Relaxed structures from a DFT study of CCCHCCC adsorbed on Mo(321)

They can include metastable forms and reference structures, such as a clean host or a free molecule. Learned potentials proposed many of the starting structures, and made any amorphous part.

A slab (C6HMo66), relaxed in rev-vdW-DF2 with the first 30 atoms held:
73
Lattice="9.9571 0 0 -1.9914 11.1768 0 0 0 25" pbc="T T F"
Mo 0 0 6
Mo 7.966 1.863 6
Mo 5.974 3.726 6
Mo 3.983 5.588 6
Mo 1.991 7.451 6
Mo 0 9.314 6
Mo 2.987 0.532 6.841
Mo 0.996 2.395 6.841
Mo 8.961 4.258 6.841
Mo 6.97 6.121 6.841
Mo 4.978 7.983 6.841
Mo 2.987 9.846 6.841
Mo 5.974 1.065 7.683
Mo 3.983 2.927 7.683
Mo 1.991 4.79 7.683
Mo 0 6.653 7.683
Mo 7.966 8.516 7.683
Mo 5.974 10.379 7.683
Mo 8.961 1.597 8.525
Mo 6.97 3.46 8.525
Mo 4.978 5.322 8.525
Mo 2.987 7.185 8.525
Mo 0.996 9.048 8.525
Mo -0.996 10.911 8.525
Mo 3.983 0.266 9.366
Mo 1.991 2.129 9.366
Mo 0 3.992 9.366
Mo 7.966 5.854 9.366
Mo 5.974 7.717 9.366
Mo 3.983 9.58 9.366
Mo 6.967 0.803 10.2
Mo 4.974 2.665 10.181
Mo 3.004 4.516 10.221
Mo 1.026 6.362 10.194
Mo -0.977 8.239 10.224
Mo 6.991 10.097 10.193
Mo 0.033 1.316 11.086
Mo 7.993 3.173 11.058
Mo 6.008 5.037 11.071
Mo 4.038 6.896 11.072
Mo 2.057 8.764 11.072
Mo 0.051 10.618 11.078
Mo 5.01 0.008 11.894
Mo 3.007 1.831 11.917
Mo 1.034 3.696 11.915
Mo -0.961 5.521 11.918
Mo 7.014 7.438 11.929
Mo 5.027 9.304 11.922
Mo 7.956 0.512 12.638
Mo 0.126 7.847 12.717
Mo 5.927 2.45 12.767
Mo 3.995 4.264 12.781
Mo 2.056 6.093 12.78
Mo 8.046 9.883 12.783
Mo 6.928 4.868 13.52
Mo 5.008 6.67 13.513
Mo 3.049 8.509 13.492
Mo 0.932 1.077 13.61
Mo 8.879 2.914 13.614
Mo 0.978 10.336 13.558
Mo 1.94 3.442 14.246
Mo -0.045 5.224 14.245
Mo 3.849 1.562 14.255
Mo 8.028 7.244 14.251
C -0.513 8.999 14.345
Mo 5.968 9.226 14.311
Mo 3.924 10.983 14.255
C 7.005 1.783 14.381
C 8.167 1.225 14.844
C 8.223 9.312 15.015
C 7.795 10.671 14.952
C 8.556 0 15.532
H 6.359 11.04 16.604

A slab (C6HMo66), relaxed in rev-vdW-DF2 with the first 30 atoms held:
73
Lattice="9.9571 0 0 -1.9914 11.1768 0 0 0 25" pbc="T T F"
Mo 0 0 6
Mo 7.966 1.863 6
Mo 5.974 3.726 6
Mo 3.983 5.588 6
Mo 1.991 7.451 6
Mo 0 9.314 6
Mo 2.987 0.532 6.841
Mo 0.996 2.395 6.841
Mo 8.961 4.258 6.841
Mo 6.97 6.121 6.841
Mo 4.978 7.983 6.841
Mo 2.987 9.846 6.841
Mo 5.974 1.065 7.683
Mo 3.983 2.927 7.683
Mo 1.991 4.79 7.683
Mo 0 6.653 7.683
Mo 7.966 8.516 7.683
Mo 5.974 10.379 7.683
Mo 8.961 1.597 8.525
Mo 6.97 3.46 8.525
Mo 4.978 5.322 8.525
Mo 2.987 7.185 8.525
Mo 0.996 9.048 8.525
Mo -0.996 10.911 8.525
Mo 3.983 0.266 9.366
Mo 1.991 2.129 9.366
Mo 0 3.992 9.366
Mo 7.966 5.854 9.366
Mo 5.974 7.717 9.366
Mo 3.983 9.58 9.366
Mo 6.976 0.794 10.189
Mo 4.987 2.661 10.202
Mo 3.006 4.525 10.223
Mo 1.018 6.385 10.21
Mo -0.983 8.241 10.233
Mo 6.989 10.081 10.161
Mo 0.047 1.319 11.056
Mo 8.004 3.186 11.056
Mo 6.014 5.033 11.102
Mo 4.036 6.894 11.091
Mo 2.037 8.771 11.084
Mo 0.047 10.624 11.081
Mo 5.014 0.004 11.889
Mo 3.027 1.829 11.905
Mo 1.067 3.707 11.891
Mo -0.971 5.54 11.948
Mo 5.001 9.291 11.903
Mo 6.995 7.408 11.958
Mo 7.95 0.5 12.585
Mo 5.939 2.416 12.738
Mo 7.986 9.899 12.727
Mo 4.006 4.267 12.776
Mo 2.029 6.115 12.787
Mo 0.074 7.904 12.783
Mo 8.944 2.929 13.505
Mo 5.002 6.646 13.539
Mo 3.003 8.555 13.491
Mo 0.943 1.099 13.57
Mo 0.933 10.362 13.579
Mo 6.927 4.723 13.705
Mo 3.894 1.55 14.231
Mo 1.952 3.454 14.213
Mo -0.03 5.289 14.235
Mo 7.976 7.311 14.282
Mo 5.902 9.233 14.299
Mo 4.005 11.015 14.296
C -0.66 9.139 14.39
C 7.663 1.395 14.625
C 7.122 2.73 14.596
C 7.537 10.881 14.8
C 8.034 9.513 14.954
C 8.237 0.249 15.386
H 8.155 0.211 16.483

A slab (C6HMo66), relaxed in rev-vdW-DF2 with the first 30 atoms held:
73
Lattice="9.9571 0 0 -1.9914 11.1768 0 0 0 25" pbc="T T F"
Mo 0 0 6
Mo 7.966 1.863 6
Mo 5.974 3.726 6
Mo 3.983 5.588 6
Mo 1.991 7.451 6
Mo 0 9.314 6
Mo 2.987 0.532 6.841
Mo 0.996 2.395 6.841
Mo 8.961 4.258 6.841
Mo 6.97 6.121 6.841
Mo 4.978 7.983 6.841
Mo 2.987 9.846 6.841
Mo 5.974 1.065 7.683
Mo 3.983 2.927 7.683
Mo 1.991 4.79 7.683
Mo 0 6.653 7.683
Mo 7.966 8.516 7.683
Mo 5.974 10.379 7.683
Mo 8.961 1.597 8.525
Mo 6.97 3.46 8.525
Mo 4.978 5.322 8.525
Mo 2.987 7.185 8.525
Mo 0.996 9.048 8.525
Mo -0.996 10.911 8.525
Mo 3.983 0.266 9.366
Mo 1.991 2.129 9.366
Mo 0 3.992 9.366
Mo 7.966 5.854 9.366
Mo 5.974 7.717 9.366
Mo 3.983 9.58 9.366
Mo 6.993 0.786 10.212
Mo 5.003 2.648 10.223
Mo 3.005 4.515 10.206
Mo 1.018 6.39 10.206
Mo -0.972 8.249 10.202
Mo 6.987 10.11 10.229
Mo 0.04 1.306 11.054
Mo 7.999 3.165 11.066
Mo 6.012 5.029 11.055
Mo 4.025 6.896 11.062
Mo 2.032 8.776 11.087
Mo 0.038 10.629 11.078
Mo 5.021 0.015 11.932
Mo 3.016 1.832 11.906
Mo 1.032 3.713 11.891
Mo -0.956 5.567 11.88
Mo 7.012 7.41 11.889
Mo 5.001 9.29 11.905
Mo 2.009 6.118 12.748
Mo 8.019 0.534 12.773
Mo 6.002 2.353 12.788
Mo 4.013 4.256 12.755
Mo 0.039 7.974 12.77
Mo 8.022 9.79 12.751
Mo 8.934 3.037 13.48
Mo 6.929 4.815 13.488
Mo 4.939 6.596 13.497
Mo 3.029 8.475 13.497
Mo 0.968 1.174 13.556
Mo 0.95 10.312 13.614
Mo 1.958 3.525 14.231
Mo -0.021 5.331 14.228
Mo 7.969 7.101 14.223
Mo 6.021 8.962 14.193
Mo 3.891 1.693 14.27
Mo 3.91 10.915 14.394
C 7.257 10.859 14.68
C 5.86 11.001 14.84
C -0.335 10.988 15.256
C 2.235 11.017 15.525
C 0.333 0.112 15.584
C 2.935 0.062 15.688
H 0.079 0.646 16.508

A slab (C6HMo66), relaxed in rev-vdW-DF2 with the first 30 atoms held:
73
Lattice="9.9571 0 0 -1.9914 11.1768 0 0 0 25" pbc="T T F"
Mo 0 0 6
Mo 7.966 1.863 6
Mo 5.974 3.726 6
Mo 3.983 5.588 6
Mo 1.991 7.451 6
Mo 0 9.314 6
Mo 2.987 0.532 6.841
Mo 0.996 2.395 6.841
Mo 8.961 4.258 6.841
Mo 6.97 6.121 6.841
Mo 4.978 7.983 6.841
Mo 2.987 9.846 6.841
Mo 5.974 1.065 7.683
Mo 3.983 2.927 7.683
Mo 1.991 4.79 7.683
Mo 0 6.653 7.683
Mo 7.966 8.516 7.683
Mo 5.974 10.379 7.683
Mo 8.961 1.597 8.525
Mo 6.97 3.46 8.525
Mo 4.978 5.322 8.525
Mo 2.987 7.185 8.525
Mo 0.996 9.048 8.525
Mo -0.996 10.911 8.525
Mo 3.983 0.266 9.366
Mo 1.991 2.129 9.366
Mo 0 3.992 9.366
Mo 7.966 5.854 9.366
Mo 5.974 7.717 9.366
Mo 3.983 9.58 9.366
Mo 6.988 0.795 10.238
Mo 5.002 2.643 10.18
Mo 2.996 4.535 10.201
Mo 1.012 6.395 10.213
Mo -0.981 8.252 10.214
Mo 6.991 10.093 10.205
Mo 0.05 1.31 11.062
Mo 8.009 3.172 11.073
Mo 6.024 5.032 11.095
Mo 4.01 6.888 11.079
Mo 2.019 8.752 11.078
Mo 0.041 10.616 11.062
Mo 3 1.848 11.885
Mo 1.014 3.757 11.872
Mo -0.941 5.606 11.887
Mo 6.997 7.442 11.9
Mo 4.991 9.258 11.933
Mo 3.015 11.161 11.931
Mo 4.025 4.176 12.632
Mo 8.094 0.426 12.752
Mo 6.004 2.37 12.796
Mo 0.02 7.991 12.774
Mo 8.015 9.831 12.77
Mo 2.013 6.128 12.891
Mo 1.049 1.055 13.459
Mo 8.899 2.859 13.54
Mo 2.901 8.576 13.514
Mo 1.007 10.405 13.514
Mo 6.956 4.876 13.603
Mo 4.868 6.657 13.585
Mo 7.886 7.195 14.238
Mo 5.889 8.974 14.245
Mo 3.931 1.786 14.27
Mo 1.673 3.591 14.266
Mo -0.163 5.376 14.264
Mo 4.005 11.004 14.266
C 7.316 1.487 14.435
C 3.327 5.27 14.382
C 7.125 2.866 14.751
C 5.953 3.581 14.956
C 3.612 4.007 14.98
C 4.729 3.386 15.657
H 4.692 3.101 16.715

A slab (C6HMo66), relaxed in rev-vdW-DF2 with the first 30 atoms held:
73
Lattice="9.9571 0 0 -1.9914 11.1768 0 0 0 25" pbc="T T F"
Mo 0 0 6
Mo 7.966 1.863 6
Mo 5.974 3.726 6
Mo 3.983 5.588 6
Mo 1.991 7.451 6
Mo 0 9.314 6
Mo 2.987 0.532 6.841
Mo 0.996 2.395 6.841
Mo 8.961 4.258 6.841
Mo 6.97 6.121 6.841
Mo 4.978 7.983 6.841
Mo 2.987 9.846 6.841
Mo 5.974 1.065 7.683
Mo 3.983 2.927 7.683
Mo 1.991 4.79 7.683
Mo 0 6.653 7.683
Mo 7.966 8.516 7.683
Mo 5.974 10.379 7.683
Mo 8.961 1.597 8.525
Mo 6.97 3.46 8.525
Mo 4.978 5.322 8.525
Mo 2.987 7.185 8.525
Mo 0.996 9.048 8.525
Mo -0.996 10.911 8.525
Mo 3.983 0.266 9.366
Mo 1.991 2.129 9.366
Mo 0 3.992 9.366
Mo 7.966 5.854 9.366
Mo 5.974 7.717 9.366
Mo 3.983 9.58 9.366
Mo 2.983 4.52 10.131
Mo 6.993 0.792 10.222
Mo 5 2.644 10.208
Mo 0.996 6.396 10.188
Mo -0.98 8.254 10.219
Mo 6.994 10.108 10.235
Mo 6.031 5.047 11.049
Mo 0.052 1.302 11.091
Mo 8.006 3.173 11.076
Mo 4.033 6.895 11.069
Mo 2.024 8.774 11.07
Mo 0.038 10.607 11.119
Mo 3.004 1.829 11.941
Mo 1.013 3.72 11.896
Mo -0.941 5.592 11.883
Mo 7.022 7.42 11.906
Mo 5.049 9.269 11.9
Mo 3.019 11.149 11.951
Mo 4.024 4.223 12.568
Mo 2.032 6.078 12.627
Mo 7.988 0.517 12.792
Mo 6.029 2.366 12.809
Mo 0.006 7.975 12.833
Mo 7.997 9.859 12.795
Mo 1.017 1.083 13.542
Mo 8.951 2.958 13.484
Mo 3.017 8.554 13.509
Mo 6.916 4.78 13.561
Mo 4.868 6.628 13.662
Mo 0.971 10.403 13.682
Mo 7.819 7.122 14.247
Mo 5.926 8.993 14.216
Mo 3.97 10.904 14.232
Mo 3.999 1.803 14.285
Mo 1.922 3.629 14.27
Mo -0.131 5.361 14.29
C 5.24 3.774 14.399
C 1.399 7.116 14.564
C 1.202 8.518 14.616
C 3.955 4.248 14.782
C 2.035 5.848 14.847
C 3.469 5.596 15.284
H 3.721 5.874 16.321
